Relaxed structures from a DFT study of W substituting for Al at the Σ3 (112)[1-10] symmetric tilt grain boundary in CsCl-type NiAl

They can include metastable forms and reference structures, such as a clean host or a free molecule. Learned potentials proposed many of the starting structures, and made any amorphous part.

A slab (Al87Ni88W), relaxed in r2SCAN with the first 24 atoms held:
176
Lattice="8.0999 4.9602 0 -8.0999 4.9602 0 0 0 37.57" pbc="T T F"
Al -3.037 2.486 18.064
Al 1.013 2.486 18.064
Ni -7.087 4.933 18.107
Ni -3.037 4.933 18.107
Ni 1.013 4.933 18.107
Ni 5.063 4.933 18.107
Al -3.037 7.446 18.064
Al 1.013 7.446 18.064
Al -1.012 0.849 19.371
Ni -5.062 3.335 19.375
Ni -1.012 3.335 19.375
Ni 3.038 3.335 19.375
Al -5.062 5.809 19.371
Al -1.012 5.809 19.371
Al 3.038 5.809 19.371
Ni -1.012 8.295 19.375
Ni -7.087 4.955 20.629
Ni -3.037 4.955 20.629
Ni 1.013 4.955 20.629
Ni 5.063 4.955 20.629
Al -3.037 2.508 20.678
Al 1.013 2.507 20.678
Al -3.037 7.468 20.678
Al 1.013 7.468 20.678
Al -3.046 4.083 6.454
Al 0.984 4.085 6.492
Al 5.089 4.086 6.492
Al 1.02 9.042 6.455
Ni 1.005 6.515 6.574
Ni 5.069 6.516 6.573
Ni 0.977 1.565 6.66
Ni -3.003 6.527 6.66
W 3.037 7.432 7.422
Al -1.028 2.473 7.541
Al 3.037 2.475 7.484
Ni 3.037 4.967 7.52
Al -0.998 7.433 7.541
Ni -5.062 4.963 7.597
Ni -1.036 4.965 7.613
Ni 7.11 4.965 7.613
Al 1.015 0.803 8.848
Ni -3.047 3.298 8.822
Ni 1.002 3.282 8.807
Ni 5.071 3.282 8.807
Al -3.04 5.764 8.848
Al 1.012 5.768 8.803
Al 5.062 5.768 8.803
Ni 1.02 8.257 8.822
Al -1.012 4.141 9.945
Al -5.063 4.163 9.944
Al 3.037 4.163 9.907
Ni -5.063 6.657 9.936
Ni 3.038 6.682 9.869
Al -1.014 9.101 9.946
Ni -1.018 1.665 9.964
Ni -1.007 6.626 9.964
Al -3.047 2.478 11.135
Al 1.013 2.481 11.135
Ni 1.01 4.954 11.126
Ni 5.065 4.955 11.126
Al -3.038 7.441 11.135
Al 1.022 7.438 11.135
Ni -7.089 4.956 11.162
Ni -3.036 4.956 11.162
Al -1.018 0.822 12.301
Ni -5.063 3.319 12.293
Ni -1.016 3.293 12.284
Ni 3.038 3.318 12.264
Al -5.062 5.802 12.291
Al -1.007 5.782 12.3
Al 3.037 5.801 12.272
Ni -1.009 8.253 12.284
Ni 1.009 1.666 13.477
Al -3.036 4.143 13.472
Al 1.014 4.145 13.457
Al 5.061 4.145 13.457
Ni -3.034 6.626 13.477
Ni 1.013 6.628 13.479
Ni 5.062 6.628 13.479
Al 1.012 9.103 13.472
Al -1.013 2.483 14.646
Al 3.038 2.49 14.636
Ni -5.062 4.973 14.629
Ni -1.009 4.967 14.636
Ni 3.038 4.975 14.614
Ni 7.085 4.967 14.637
Al -1.011 7.443 14.646
Al 3.038 7.446 14.646
Al 1.012 0.832 15.807
Ni -3.035 3.326 15.791
Ni 1.013 3.325 15.782
Ni 5.064 3.325 15.782
Al -3.037 5.792 15.807
Al 1.016 5.79 15.806
Al 5.059 5.79 15.806
Ni 1.011 8.287 15.791
Ni -1.014 1.651 17.019
Al -5.062 4.143 16.984
Al -1.011 4.141 16.987
Al 3.038 4.143 16.98
Ni -5.062 6.613 17.012
Ni -1.011 6.612 17.019
Ni 3.038 6.614 17.018
Al -1.013 9.101 16.987
Ni -1.012 1.67 21.723
Ni -5.062 6.629 21.723
Ni -1.012 6.63 21.723
Ni 3.038 6.629 21.723
Al -5.062 4.16 21.758
Al -1.012 4.161 21.758
Al 3.038 4.16 21.758
Al -1.012 9.121 21.758
Al 1.013 0.851 22.933
Al -3.037 5.811 22.933
Al 1.013 5.811 22.933
Al 5.063 5.811 22.933
Ni -3.037 3.347 22.957
Ni 1.013 3.348 22.957
Ni 5.063 3.348 22.957
Ni 1.013 8.307 22.957
Al -1.012 2.504 24.09
Al 3.038 2.504 24.09
Ni -5.062 4.991 24.106
Ni -1.012 4.991 24.107
Ni 3.038 4.99 24.106
Ni 7.088 4.991 24.107
Al -1.012 7.465 24.09
Al 3.038 7.464 24.09
Ni 1.013 1.69 25.273
Al -3.037 4.17 25.287
Al 1.013 4.17 25.287
Al 5.063 4.17 25.287
Ni -3.037 6.65 25.273
Ni 1.013 6.65 25.272
Ni 5.063 6.65 25.272
Al 1.013 9.13 25.287
Al -1.013 0.85 26.435
Ni -5.062 3.315 26.432
Ni -1.012 3.315 26.432
Ni 3.038 3.315 26.432
Al -5.062 5.81 26.434
Al -1.012 5.81 26.435
Al 3.038 5.81 26.434
Ni -1.013 8.276 26.432
Al -3.038 2.523 27.634
Al 1.012 2.523 27.634
Ni -7.087 5.021 27.627
Ni -3.037 5.021 27.627
Ni 1.013 5.021 27.627
Ni 5.063 5.021 27.627
Al -3.038 7.483 27.634
Al 1.012 7.483 27.634
Al -5.063 4.147 28.731
Al -1.013 4.147 28.731
Al 3.037 4.147 28.731
Al -1.013 9.107 28.731
Ni -1.013 1.668 28.764
Ni -5.063 6.628 28.764
Ni -1.013 6.628 28.764
Ni 3.037 6.628 28.764
Ni -3.039 3.361 29.967
Ni 1.011 3.361 29.967
Ni 5.061 3.361 29.967
Ni 1.011 8.321 29.967
Al 1.012 0.859 30.069
Al -3.038 5.82 30.069
Al 1.012 5.82 30.069
Al 5.062 5.82 30.068
Ni -5.063 4.916 30.919
Ni -1.013 4.916 30.919
Ni 3.037 4.916 30.919
Ni 7.087 4.916 30.919
Al -1.014 2.485 31.068
Al 3.036 2.485 31.067
Al -1.014 7.445 31.068
Al 3.036 7.445 31.067

A slab (Al87Ni88W), relaxed in r2SCAN with the first 24 atoms held:
176
Lattice="8.0999 4.9602 0 -8.0999 4.9602 0 0 0 37.57" pbc="T T F"
Al -3.037 2.486 18.064
Al 1.013 2.486 18.064
Ni -7.087 4.933 18.107
Ni -3.037 4.933 18.107
Ni 1.013 4.933 18.107
Ni 5.063 4.933 18.107
Al -3.037 7.446 18.064
Al 1.013 7.446 18.064
Al -1.012 0.849 19.371
Ni -5.062 3.335 19.375
Ni -1.012 3.335 19.375
Ni 3.038 3.335 19.375
Al -5.062 5.809 19.371
Al -1.012 5.809 19.371
Al 3.038 5.809 19.371
Ni -1.012 8.295 19.375
Ni -7.087 4.955 20.629
Ni -3.037 4.955 20.629
Ni 1.013 4.955 20.629
Ni 5.063 4.955 20.629
Al -3.037 2.508 20.678
Al 1.013 2.507 20.678
Al -3.037 7.468 20.678
Al 1.013 7.468 20.678
Al -3.039 4.099 6.502
Al 1.011 4.099 6.502
Al 5.061 4.099 6.502
Al 1.011 9.059 6.502
Ni 1.011 1.57 6.649
Ni -3.039 6.53 6.649
Ni 1.011 6.53 6.649
Ni 5.061 6.53 6.649
Al -1.014 2.476 7.5
Al 3.037 2.476 7.5
Al -1.014 7.436 7.5
Al 3.037 7.436 7.5
Ni -5.064 4.978 7.603
Ni -1.014 4.978 7.603
Ni 3.036 4.978 7.603
Ni 7.086 4.978 7.603
Al 1.012 0.803 8.838
Ni -3.038 3.283 8.803
Ni 1.012 3.283 8.803
Ni 5.062 3.283 8.803
Al -3.038 5.763 8.838
Al 1.012 5.763 8.838
Al 5.062 5.763 8.838
Ni 1.012 8.243 8.803
Ni -1.012 1.679 9.945
Al -5.063 4.143 9.934
Al -1.013 4.143 9.934
Al 3.037 4.143 9.934
Ni -5.062 6.639 9.944
Ni -1.012 6.639 9.945
Ni 3.038 6.639 9.944
Al -1.013 9.103 9.934
Al -3.038 2.469 11.134
Al 1.013 2.469 11.134
Ni -7.087 4.94 11.143
Ni -3.037 4.94 11.143
Ni 1.013 4.94 11.143
Ni 5.063 4.94 11.143
Al -3.038 7.429 11.134
Al 1.013 7.429 11.134
Al -1.012 0.827 12.291
Ni -5.062 3.301 12.278
Ni -1.012 3.3 12.277
Ni 3.038 3.301 12.278
Al -5.062 5.787 12.291
Al -1.012 5.787 12.291
Al 3.038 5.787 12.291
Ni -1.012 8.261 12.278
Ni 1.013 1.663 13.48
Al -3.037 4.137 13.464
Al 1.013 4.137 13.464
Al 5.063 4.138 13.465
Ni -3.037 6.623 13.48
Ni 1.013 6.623 13.48
Ni 5.063 6.623 13.48
Al 1.013 9.098 13.465
Al -1.012 2.482 14.644
Al 3.038 2.482 14.644
Ni -5.062 4.966 14.627
Ni -1.012 4.965 14.626
Ni 3.038 4.966 14.627
Ni 7.088 4.966 14.627
Al -1.012 7.442 14.643
Al 3.038 7.442 14.644
Al 1.013 0.829 15.806
Ni -3.037 3.325 15.788
Ni 1.013 3.325 15.788
Ni 5.064 3.324 15.788
Al -3.037 5.789 15.806
Al 1.013 5.789 15.806
Al 5.063 5.789 15.806
Ni 1.013 8.285 15.788
Ni -1.012 1.649 17.018
Al -5.062 4.14 16.984
Al -1.012 4.14 16.984
Al 3.038 4.14 16.985
Ni -5.062 6.61 17.017
Ni -1.012 6.611 17.018
Ni 3.038 6.61 17.017
Al -1.012 9.101 16.984
Ni -1.012 1.671 21.717
Ni -5.064 6.629 21.722
Ni -1.012 6.628 21.731
Ni 3.04 6.629 21.722
Al -5.063 4.161 21.756
Al -1.012 4.162 21.753
Al 3.039 4.16 21.756
Al -1.012 9.12 21.761
Al 1.01 0.851 22.932
Ni -3.038 3.348 22.949
Ni 1.014 3.348 22.949
Al -3.039 5.814 22.933
Al 1.014 5.814 22.934
Al 5.066 5.811 22.932
Ni 5.062 3.351 22.963
Ni 1.014 8.31 22.963
Al -1.012 2.503 24.084
Al 3.035 2.504 24.089
Ni -5.067 4.991 24.104
Ni -1.012 4.985 24.102
Ni 3.043 4.991 24.103
Ni 7.088 4.997 24.112
Al -1.013 7.467 24.101
Al 3.04 7.464 24.089
Ni 1.009 1.691 25.264
Al -3.039 4.171 25.276
Al 1.014 4.171 25.275
Al 5.065 4.169 25.297
Ni -3.051 6.65 25.272
Ni 1.026 6.651 25.273
Ni 5.066 6.652 25.264
Al 1.01 9.13 25.297
Al -1.013 0.849 26.447
Ni -5.047 3.318 26.429
Ni -1.013 3.325 26.412
Ni 3.022 3.318 26.428
Al -5.068 5.813 26.437
Al -1.013 5.807 26.42
Al 3.043 5.813 26.436
Ni -1.013 8.274 26.49
Al -3.035 2.519 27.634
Al 1.011 2.519 27.633
Ni -3.046 5.009 27.611
Ni 1.02 5.008 27.61
Al -3.055 7.475 27.638
Al 1.03 7.475 27.638
Ni -7.09 5.011 27.662
Ni 5.065 5.01 27.661
Al -5.049 4.146 28.74
Al -1.013 4.15 28.726
Al 3.024 4.146 28.739
Ni -1.013 6.619 28.737
Ni -1.011 1.691 28.768
Ni -5.065 6.627 28.772
Ni 3.039 6.627 28.772
W -1.013 9.123 28.857
Ni -3.027 3.366 29.974
Ni 1.001 3.365 29.973
Ni 5.024 3.359 29.983
Ni 1.05 8.318 29.981
Al 1.023 0.874 30.096
Al -3.04 5.822 30.07
Al 1.015 5.822 30.068
Al 5.052 5.835 30.095
Ni -5.044 4.912 30.935
Ni -1.012 4.922 30.926
Ni 3.018 4.912 30.934
Ni 7.087 4.922 31.043
Al -1.013 2.499 31.102
Al 3 2.471 31.09
Al -1.012 7.39 31.086
Al 3.074 7.431 31.09
